Relaxed surfaces of Sn2C3N6 (R-3c)

Miller indices refer to the conventional cell with roughly a = 9.0 Å, c = 15.3 Å. A slab's termination, or an adsorbate's site, needn't be the most stable one. Unless it was free, the lattice is the bulk crystal's, which may come from another functional.

A (10-11) slab (12 C, 24 N and 8 Sn atoms), relaxed in r2SCAN with the first 18 atoms held:
44
Lattice="7.2105 0 0 -1.6278 7.0243 0 0 0 27.3526" pbc="T T F"
C 1.501 6.734 11.145
Sn 3.973 2.573 11.286
N 1.098 5.656 11.54
C 5.106 6.066 11.95
N 5.611 2.068 12.361
Sn 1.96 4.173 12.614
C 6.571 2.705 12.756
N 5.382 5.716 13.083
N 0.321 3.21 13.308
N 2.006 0.671 14.044
N 2.528 5.19 14.269
C 2.966 1.177 14.597
Sn -1.26 6.732 14.738
N 3.926 1.813 14.992
C 2.804 4.84 15.402
N -0.399 5.25 15.813
Sn 5.565 1.308 16.066
C -0.802 4.171 16.208
N 1.086 2.72 7.142
N 1.878 5.743 7.231
C 2.846 6.403 7.52
N 5.447 0.11 7.746
C 1.15 1.705 7.795
N 1.32 0.725 8.541
N -1.003 4.722 8.548
Sn 1.309 4.267 8.583
Sn 5.338 6.606 8.9
C 5.438 3.873 9.023
N 4.65 3.063 9.428
N 3.428 0.766 10.642
N 4.71 6.269 10.817
N 3.199 4.637 16.536
N 6.11 3.115 16.71
N 4.888 0.818 17.924
C 4.099 0.009 18.33
Sn 2.571 4.3 18.453
N 1.006 3.156 18.811
N 1.702 6.184 18.805
Sn -0.61 6.638 18.77
C 1.177 2.176 19.557
N 4.09 3.771 19.607
C 5.063 4.503 19.832
N -1.179 5.162 20.122
N 1.241 1.162 20.211

A (10-14) slab (24 C, 48 N and 16 Sn atoms), relaxed in r2SCAN with the first 34 atoms held:
88
Lattice="8.9726 0 0 0 11.5108 0 0 0 27.3519" pbc="T T F"
N 8.348 2.364 11.393
N 0.624 8.12 11.393
C 7.253 1.843 11.496
Sn 0 4.287 11.491
C 1.72 7.598 11.496
Sn 0 10.042 11.491
N 6.26 1.162 11.676
N 2.713 6.917 11.676
N 3.337 0.188 12.147
N 5.635 5.944 12.147
C 5.533 4.917 12.794
C 3.439 10.672 12.794
N 5.635 3.89 13.44
N 3.337 9.646 13.44
N 2.713 2.917 13.912
N 6.26 8.673 13.912
C 1.72 2.236 14.092
Sn 0 5.548 14.096
C 7.253 7.992 14.092
Sn 0 11.303 14.096
N 0.624 1.715 14.195
N 8.348 7.47 14.195
N 5.111 1.126 14.779
N 3.862 6.881 14.779
C 6.206 0.604 14.882
Sn 4.486 3.048 14.877
C 2.767 6.359 14.882
Sn 4.486 8.803 14.877
N 1.774 5.678 15.062
N 7.199 11.434 15.062
N 7.823 4.705 15.533
N 1.149 10.46 15.533
C 7.926 3.678 16.18
C 1.047 9.434 16.18
N 0.307 9.244 6.57
C 8.202 9.811 6.863
N 0.657 4.042 7.035
N 7.184 10.396 7.07
C 1.322 5.036 7.156
N 2.016 6.07 7.238
Sn 5.448 0.061 7.28
Sn 4.484 6.176 7.581
N 4.375 9.757 7.614
N 5.053 4.145 7.785
Sn 1.036 7.866 7.805
C 6.015 3.45 7.989
N 6.912 2.607 8.159
C 3.494 9.18 8.171
N 0.638 1.12 8.37
Sn 8.856 2.966 8.633
N 8.31 7.074 8.655
N 2.687 8.448 8.791
C 8.212 6.018 9.226
C 0.827 0.322 9.28
N 8.005 4.921 9.76
N 1.442 3.744 10.066
N 1.139 10.988 10.095
C 2.542 3.139 10.28
N 3.604 2.646 10.433
N 7.254 9.888 10.45
Sn 4.549 0.66 10.497
Sn 4.479 6.737 10.587
C 6.248 9.216 10.672
N 5.173 8.681 10.812
N 7.872 2.603 16.73
N 1.099 8.348 16.719
N 3.386 1.132 17.055
N 5.575 6.88 17.051
Sn 4.887 4.91 17.195
Sn 4.067 10.669 17.188
C 2.48 1.487 17.802
C 6.482 7.239 17.797
N 3.173 5.086 18.241
C 2.003 5.369 18.236
N 5.785 10.849 18.232
C 6.956 11.122 18.232
N 0.793 5.594 18.33
N 8.169 11.338 18.331
Sn 8.641 1.783 18.431
Sn 0.325 7.554 18.42
N 1.659 1.96 18.569
N 7.304 7.714 18.56
N 6.052 4.432 18.781
N 2.912 10.194 18.782
C 6.77 3.574 19.236
C 2.191 9.339 19.237
N 7.512 2.756 19.782
N 1.446 8.523 19.784
